Relaxed surfaces of Cd2SSe (P3m1)

Miller indices refer to the conventional cell with roughly a = 4.2 Å, c = 6.9 Å. A slab's termination, or an adsorbate's site, needn't be the most stable one. Unless it was free, the lattice is the bulk crystal's, which may come from another functional.

A (11-20) slab (14 Cd, 7 S and 7 Se atoms), relaxed in r2SCAN:
28
Lattice="6.929 0 0 0 7.3598 0 0 0 27.1276" pbc="T T F"
Se 6.007 2.271 6.891
S 2.558 4.968 7.205
Cd 0.194 4.46 7.618
Cd 3.654 2.828 7.754
Cd 6.866 1.236 9.152
Se 5.938 6.116 9.262
Cd 3.25 6.164 9.31
S 2.499 1.26 9.373
Se 5.941 2.445 11.365
Cd 6.858 4.93 11.442
Cd 3.271 2.491 11.494
S 2.485 4.935 11.454
S 2.468 1.246 13.564
Cd 6.841 1.278 13.564
Cd 3.25 6.159 13.564
Se 5.914 6.162 13.564
Cd 3.271 2.491 15.634
S 2.485 4.935 15.674
Cd 6.858 4.93 15.685
Se 5.941 2.445 15.762
S 2.499 1.26 17.755
Cd 3.25 6.164 17.818
Se 5.938 6.116 17.866
Cd 6.866 1.236 17.975
Cd 3.654 2.828 19.373
Cd 0.194 4.46 19.51
S 2.558 4.968 19.922
Se 6.007 2.271 20.237

A (10-10) slab (8 Cd, 4 S and 4 Se atoms), relaxed in r2SCAN with the first 8 atoms held:
16
Lattice="4.2492 0 0 0 6.929 0 0 0 26.6464" pbc="T T F"
S 0 2.545 10.87
Cd 0 6.927 10.87
Cd 2.125 3.315 12.097
Se 2.125 5.976 12.097
S 2.125 2.545 14.55
Cd 2.125 6.927 14.55
Cd 0 3.315 15.776
Se 0 5.976 15.776
S 2.125 2.759 7.148
Cd 2.125 0.421 7.716
Cd 0 3.311 8.389
Se 0 6.021 8.361
S 0 2.523 18.2
Cd 0 6.826 18.333
Cd 2.125 3.749 18.823
Se 2.125 6.117 19.712
